Relaxed structures from a DFT study of the gas-phase ligand exchange WOF4 + Al(CH3)3 → WO(CH3)F3 + Al(CH3)2F

They can include metastable forms and fragments. Learned potentials proposed many of the starting structures.

A free molecule (1 C, 3 F, 3 H, 1 O and 1 W atoms, singlet), relaxed in ωB97X-D3(BJ):
9
pbc="F F F"
W 0.539 0.193 0.702
C -0.677 -0.372 -0.93
H -1.392 -1.149 -0.625
H -1.237 0.524 -1.251
H -0.058 -0.725 -1.767
F 1.666 0.878 -0.606
F -1.02 0.009 1.694
F 0.791 1.811 1.608
O 1.388 -1.169 1.177

The products' complex (1 Al, 3 C, 4 F, 9 H, 1 O and 1 W atoms, singlet), relaxed in ωB97X-D3(BJ):
19
pbc="F F F"
W -1.613 0.88 -0.275
F -1.528 -0.134 -1.817
F 0.597 0.55 -0.376
F -1.124 1.602 1.354
F -1.057 -0.911 0.635
O -3.271 1.036 -0.149
Al 0.802 -1.026 0.459
C 1.577 -0.774 2.22
H 2.663 -0.586 2.163
H 1.439 -1.664 2.857
H 1.122 0.083 2.744
C -1.202 2.659 -1.302
H -1.546 3.513 -0.7
H -0.121 2.737 -1.482
H -1.744 2.658 -2.261
C 1.189 -2.434 -0.818
H 2.239 -2.401 -1.154
H 0.553 -2.354 -1.715
H 1.025 -3.435 -0.383

The products' complex (1 Al, 3 C, 4 F, 9 H, 1 O and 1 W atoms, singlet), relaxed in ωB97X-V:
19
pbc="F F F"
W -1.622 0.88 -0.275
F -1.536 -0.134 -1.815
F 0.578 0.55 -0.37
F -1.139 1.605 1.353
F -1.056 -0.906 0.634
O -3.282 1.033 -0.152
Al 0.809 -1.03 0.463
C 1.588 -0.775 2.223
H 2.675 -0.586 2.166
H 1.454 -1.666 2.862
H 1.133 0.081 2.751
C -1.21 2.661 -1.303
H -1.554 3.519 -0.703
H -0.126 2.741 -1.482
H -1.749 2.662 -2.265
C 1.196 -2.436 -0.82
H 2.247 -2.402 -1.159
H 0.559 -2.356 -1.719
H 1.034 -3.439 -0.388

An intermediate (1 Al, 3 C, 4 F, 9 H, 1 O and 1 W atoms, singlet), relaxed in ωB97X-D3(BJ):
19
pbc="F F F"
W 0.118 -1.178 1.924
F 1.75 -1.503 2.699
F -1.358 -0.571 0.72
F 0.329 -2.563 0.712
F 0.036 0.533 2.631
O -0.931 -1.933 2.984
Al -0.423 0.353 -0.636
C -0.916 2.221 -0.418
H -1.981 2.391 -0.65
H -0.743 2.571 0.613
H -0.336 2.878 -1.089
C -0.635 -0.734 -2.235
H -0.327 -1.778 -2.065
H -0.032 -0.346 -3.075
H -1.684 -0.752 -2.579
C 1.461 0.032 0.182
H 1.909 0.658 0.97
H 2.065 -0.88 0.053
H 1.7 0.602 -0.74

An intermediate (1 Al, 3 C, 4 F, 9 H, 1 O and 1 W atoms, singlet), relaxed in ωB97X-V:
19
pbc="F F F"
W 0.148 -1.226 1.918
F 1.758 -1.622 2.709
F -1.332 -0.554 0.745
F 0.365 -2.553 0.645
F 0.114 0.454 2.693
O -0.933 -2.004 2.928
Al -0.436 0.364 -0.64
C -0.894 2.246 -0.447
H -1.934 2.449 -0.758
H -0.789 2.59 0.597
H -0.245 2.89 -1.068
C -0.692 -0.735 -2.227
H -0.364 -1.778 -2.069
H -0.128 -0.343 -3.093
H -1.753 -0.769 -2.531
C 1.451 0.084 0.219
H 1.796 0.947 0.811
H 2.142 -0.76 0.401
H 1.729 0.32 -0.832

The reactants' complex (1 Al, 3 C, 4 F, 9 H, 1 O and 1 W atoms, singlet), relaxed in ωB97X-D3(BJ):
19
pbc="F F F"
W 2.227 -1.199 -0.299
F 2.985 -2.704 0.447
F 2.442 0.251 -1.406
F 2.114 -2.196 -1.845
F 3.227 -0.256 0.928
O 0.653 -1.155 0.294
Al -0.928 0.408 0.165
C -1.118 0.199 -1.78
H -1.907 0.867 -2.17
H -0.199 0.451 -2.337
H -1.413 -0.827 -2.062
C -2.255 -0.385 1.367
H -1.868 -0.513 2.393
H -2.605 -1.37 1.015
H -3.149 0.259 1.445
C 0.272 1.811 0.849
H 0.721 1.543 1.821
H 1.092 2.068 0.157
H -0.292 2.746 1.019
